Relaxed structures from a DFT study of CF3C(O)2CHC(CF3)O adsorbed on Rh(111)

They can include metastable forms and reference structures, such as a clean host or a free molecule. Learned potentials proposed many of the starting structures, and made any amorphous part.

A slab (C5F6HO3Rh100), relaxed in rev-vdW-DF2 with the first 50 atoms held:
115
Lattice="13.4753 0 0 -6.7377 11.67 0 0 0 25" pbc="T T F"
Rh 0 1.556 6
Rh 2.695 1.556 6
Rh 5.39 1.556 6
Rh 8.085 1.556 6
Rh 10.78 1.556 6
Rh -1.347 3.89 6
Rh 1.348 3.89 6
Rh 4.043 3.89 6
Rh 6.738 3.89 6
Rh 9.433 3.89 6
Rh -2.695 6.224 6
Rh 0 6.224 6
Rh 2.695 6.224 6
Rh 5.39 6.224 6
Rh 8.085 6.224 6
Rh -4.043 8.558 6
Rh -1.347 8.558 6
Rh 1.348 8.558 6
Rh 4.043 8.558 6
Rh 6.738 8.558 6
Rh -5.39 10.892 6
Rh -2.695 10.892 6
Rh 0 10.892 6
Rh 2.695 10.892 6
Rh 5.39 10.892 6
Rh 1.348 0.778 8.2
Rh 4.043 0.778 8.2
Rh 6.738 0.778 8.2
Rh 9.433 0.778 8.2
Rh 12.128 0.778 8.2
Rh 0 3.112 8.2
Rh 2.695 3.112 8.2
Rh 5.39 3.112 8.2
Rh 8.085 3.112 8.2
Rh 10.78 3.112 8.2
Rh -1.347 5.446 8.2
Rh 1.348 5.446 8.2
Rh 4.043 5.446 8.2
Rh 6.738 5.446 8.2
Rh 9.433 5.446 8.2
Rh -2.695 7.78 8.2
Rh 0 7.78 8.2
Rh 2.695 7.78 8.2
Rh 5.39 7.78 8.2
Rh 8.085 7.78 8.2
Rh -4.043 10.114 8.2
Rh -1.347 10.114 8.2
Rh 1.348 10.114 8.2
Rh 4.043 10.114 8.2
Rh 6.738 10.114 8.2
Rh 8.075 0.001 10.36
Rh 10.783 0.001 10.361
Rh -1.322 2.318 10.402
Rh 1.35 2.332 10.353
Rh 4.027 2.318 10.381
Rh 6.727 2.325 10.358
Rh 9.438 2.333 10.359
Rh -2.694 4.668 10.356
Rh -0.001 4.669 10.355
Rh 2.695 4.67 10.356
Rh 5.39 4.662 10.351
Rh 8.089 4.669 10.356
Rh -4.04 7.023 10.391
Rh -1.353 7.01 10.359
Rh 1.345 7.006 10.355
Rh 4.043 7.003 10.356
Rh 6.74 6.999 10.351
Rh -5.367 9.325 10.375
Rh -2.696 9.348 10.384
Rh -0.006 9.342 10.36
Rh 2.694 9.341 10.355
Rh 5.394 9.338 10.357
Rh -6.729 11.668 10.368
Rh -4.047 11.662 10.383
Rh -1.375 11.657 10.395
Rh 2.7 1.615 12.541
Rh 5.401 1.576 12.529
Rh 8.091 1.563 12.529
Rh 10.783 1.556 12.534
Rh -1.35 3.901 12.533
Rh 1.345 3.947 12.514
Rh 4.054 3.907 12.522
Rh 6.743 3.892 12.528
Rh 9.434 3.887 12.525
Rh -2.694 6.21 12.523
Rh -0.001 6.232 12.521
Rh 2.7 6.236 12.524
Rh 5.384 6.213 12.524
Rh 8.074 6.204 12.528
Rh 6.707 8.512 12.514
Rh -1.321 8.55 12.518
Rh 1.356 8.563 12.52
Rh 4.036 8.558 12.524
Rh -5.482 10.816 12.479
Rh 0.008 10.906 12.532
Rh 2.682 10.896 12.529
Rh 5.348 10.895 12.53
Rh 0.03 1.581 12.615
Rh -4.046 8.558 12.623
Rh -2.714 10.93 12.764
O 1.618 1.459 14.256
O -5.792 10.919 14.44
O -3.782 8.975 14.602
C -3.436 11.423 14.738
C -3.017 10.041 14.772
C 1.831 0.18 14.9
H 3.996 0.452 15.213
F -1.159 8.575 15.21
C -1.766 9.728 15.616
F -0.832 10.711 15.582
C 1.523 0.424 16.414
F 0.258 0.846 16.585
F 2.354 1.361 16.93
F -2.123 9.551 16.903
F -5.044 10.957 17.12

A slab (C5F6HO3Rh100), relaxed in rev-vdW-DF2 with the first 50 atoms held:
115
Lattice="13.4753 0 0 -6.7377 11.67 0 0 0 25" pbc="T T F"
Rh 0 1.556 6
Rh 2.695 1.556 6
Rh 5.39 1.556 6
Rh 8.085 1.556 6
Rh 10.78 1.556 6
Rh -1.347 3.89 6
Rh 1.348 3.89 6
Rh 4.043 3.89 6
Rh 6.738 3.89 6
Rh 9.433 3.89 6
Rh -2.695 6.224 6
Rh 0 6.224 6
Rh 2.695 6.224 6
Rh 5.39 6.224 6
Rh 8.085 6.224 6
Rh -4.043 8.558 6
Rh -1.347 8.558 6
Rh 1.348 8.558 6
Rh 4.043 8.558 6
Rh 6.738 8.558 6
Rh -5.39 10.892 6
Rh -2.695 10.892 6
Rh 0 10.892 6
Rh 2.695 10.892 6
Rh 5.39 10.892 6
Rh 1.348 0.778 8.2
Rh 4.043 0.778 8.2
Rh 6.738 0.778 8.2
Rh 9.433 0.778 8.2
Rh 12.128 0.778 8.2
Rh 0 3.112 8.2
Rh 2.695 3.112 8.2
Rh 5.39 3.112 8.2
Rh 8.085 3.112 8.2
Rh 10.78 3.112 8.2
Rh -1.347 5.446 8.2
Rh 1.348 5.446 8.2
Rh 4.043 5.446 8.2
Rh 6.738 5.446 8.2
Rh 9.433 5.446 8.2
Rh -2.695 7.78 8.2
Rh 0 7.78 8.2
Rh 2.695 7.78 8.2
Rh 5.39 7.78 8.2
Rh 8.085 7.78 8.2
Rh -4.043 10.114 8.2
Rh -1.347 10.114 8.2
Rh 1.348 10.114 8.2
Rh 4.043 10.114 8.2
Rh 6.738 10.114 8.2
Rh 1.347 2.328 10.357
Rh 4.038 2.324 10.357
Rh 6.737 2.33 10.356
Rh 9.432 2.333 10.36
Rh 12.126 2.328 10.356
Rh -2.692 4.668 10.357
Rh 0.005 4.667 10.357
Rh 2.7 4.679 10.365
Rh 5.392 4.675 10.354
Rh 8.085 4.671 10.354
Rh -4.039 7.003 10.357
Rh -1.339 7.001 10.358
Rh 1.354 7.007 10.364
Rh 4.043 7.011 10.365
Rh 6.734 7.025 10.395
Rh -2.686 9.334 10.358
Rh 0.024 9.325 10.389
Rh 2.702 9.337 10.369
Rh 5.368 9.323 10.39
Rh 8.08 9.335 10.355
Rh -4.073 11.649 10.402
Rh -1.343 11.662 10.357
Rh 1.358 11.663 10.381
Rh 4.025 11.663 10.371
Rh 6.725 11.663 10.356
Rh 2.697 1.549 12.532
Rh 0.016 1.587 12.522
Rh 5.389 1.558 12.527
Rh 8.073 1.579 12.525
Rh 10.79 1.586 12.526
Rh -1.342 3.894 12.525
Rh 1.361 3.889 12.527
Rh 4.05 3.874 12.527
Rh 6.743 3.883 12.526
Rh 9.436 3.898 12.528
Rh -2.685 6.216 12.525
Rh -0.002 6.205 12.529
Rh 2.707 6.175 12.525
Rh 5.413 6.191 12.525
Rh 8.107 6.203 12.525
Rh -3.99 8.539 12.519
Rh -1.323 8.552 12.529
Rh -2.683 10.892 12.529
Rh -0.02 10.905 12.527
Rh 5.385 10.96 12.546
Rh 6.798 8.52 12.557
Rh 1.33 8.575 12.583
Rh -5.391 10.864 12.602
Rh 2.695 10.952 12.569
Rh 4.109 8.551 12.697
O 2.644 8.316 14.173
O 7.004 9.773 14.274
C 5.742 10.321 14.489
C 4.695 9.261 14.619
O 2.667 10.656 14.563
C 3.209 9.495 14.954
H 5.091 8.354 15.103
F 0.155 0.581 15.33
C 5.843 11.415 15.568
F 11.475 0.505 15.661
C 2.799 9.209 16.428
F 1.459 9.128 16.537
F 6.064 10.846 16.777
F 3.325 8.035 16.854
F 3.238 10.182 17.249

A slab (C5F6HO3Rh100), relaxed in rev-vdW-DF2 with the first 50 atoms held:
115
Lattice="13.4753 0 0 -6.7377 11.67 0 0 0 25" pbc="T T F"
Rh 0 1.556 6
Rh 2.695 1.556 6
Rh 5.39 1.556 6
Rh 8.085 1.556 6
Rh 10.78 1.556 6
Rh -1.347 3.89 6
Rh 1.348 3.89 6
Rh 4.043 3.89 6
Rh 6.738 3.89 6
Rh 9.433 3.89 6
Rh -2.695 6.224 6
Rh 0 6.224 6
Rh 2.695 6.224 6
Rh 5.39 6.224 6
Rh 8.085 6.224 6
Rh -4.043 8.558 6
Rh -1.347 8.558 6
Rh 1.348 8.558 6
Rh 4.043 8.558 6
Rh 6.738 8.558 6
Rh -5.39 10.892 6
Rh -2.695 10.892 6
Rh 0 10.892 6
Rh 2.695 10.892 6
Rh 5.39 10.892 6
Rh 1.348 0.778 8.2
Rh 4.043 0.778 8.2
Rh 6.738 0.778 8.2
Rh 9.433 0.778 8.2
Rh 12.128 0.778 8.2
Rh 0 3.112 8.2
Rh 2.695 3.112 8.2
Rh 5.39 3.112 8.2
Rh 8.085 3.112 8.2
Rh 10.78 3.112 8.2
Rh -1.347 5.446 8.2
Rh 1.348 5.446 8.2
Rh 4.043 5.446 8.2
Rh 6.738 5.446 8.2
Rh 9.433 5.446 8.2
Rh -2.695 7.78 8.2
Rh 0 7.78 8.2
Rh 2.695 7.78 8.2
Rh 5.39 7.78 8.2
Rh 8.085 7.78 8.2
Rh -4.043 10.114 8.2
Rh -1.347 10.114 8.2
Rh 1.348 10.114 8.2
Rh 4.043 10.114 8.2
Rh 6.738 10.114 8.2
Rh 10.783 0.001 10.355
Rh -1.345 2.346 10.358
Rh 1.346 2.337 10.357
Rh 4.042 2.335 10.358
Rh 6.74 2.333 10.356
Rh 9.437 2.338 10.358
Rh -2.694 4.68 10.374
Rh -0.005 4.687 10.383
Rh 2.693 4.67 10.36
Rh 5.391 4.669 10.358
Rh 8.09 4.671 10.354
Rh -4.034 7 10.376
Rh -1.356 7 10.387
Rh 1.327 6.995 10.385
Rh 4.041 7.003 10.357
Rh 6.745 7.004 10.358
Rh -5.366 9.324 10.387
Rh -2.689 9.32 10.398
Rh -0.014 9.325 10.375
Rh 2.684 9.329 10.362
Rh 5.397 9.336 10.355
Rh -6.733 11.668 10.357
Rh -4.04 11.666 10.358
Rh -1.348 11.667 10.358
Rh 1.348 11.668 10.355
Rh 10.784 1.549 12.528
Rh 0.002 1.55 12.528
Rh 2.696 1.562 12.529
Rh 5.394 1.563 12.526
Rh 8.093 1.56 12.528
Rh -1.353 3.863 12.525
Rh 1.358 3.875 12.524
Rh 4.048 3.889 12.526
Rh 6.736 3.883 12.524
Rh 9.428 3.874 12.528
Rh 2.722 6.223 12.525
Rh 5.392 6.223 12.527
Rh 8.064 6.2 12.517
Rh 1.379 8.58 12.532
Rh 4.054 8.561 12.526
Rh 6.727 8.561 12.523
Rh -5.396 10.909 12.526
Rh -2.693 10.925 12.526
Rh 0.02 10.923 12.524
Rh 2.708 10.899 12.527
Rh 5.393 10.893 12.525
Rh -2.705 6.2 12.625
Rh 0.023 6.201 12.571
Rh -4.047 8.571 12.605
Rh -1.341 8.602 12.553
O -0.077 6.409 14.532
O -1.137 8.48 14.51
C -2.494 6.434 14.73
O -4.118 8.238 14.674
C -1.127 7.188 14.993
C -3.691 7.146 15.136
H -2.427 5.447 15.204
F 7.783 5.967 15.633
C 8.864 6.547 16.235
C -0.906 7.312 16.544
F 0.229 7.973 16.822
F 9.478 5.599 16.966
F -0.844 6.096 17.127
F 8.413 7.502 17.059
F -1.938 7.987 17.116
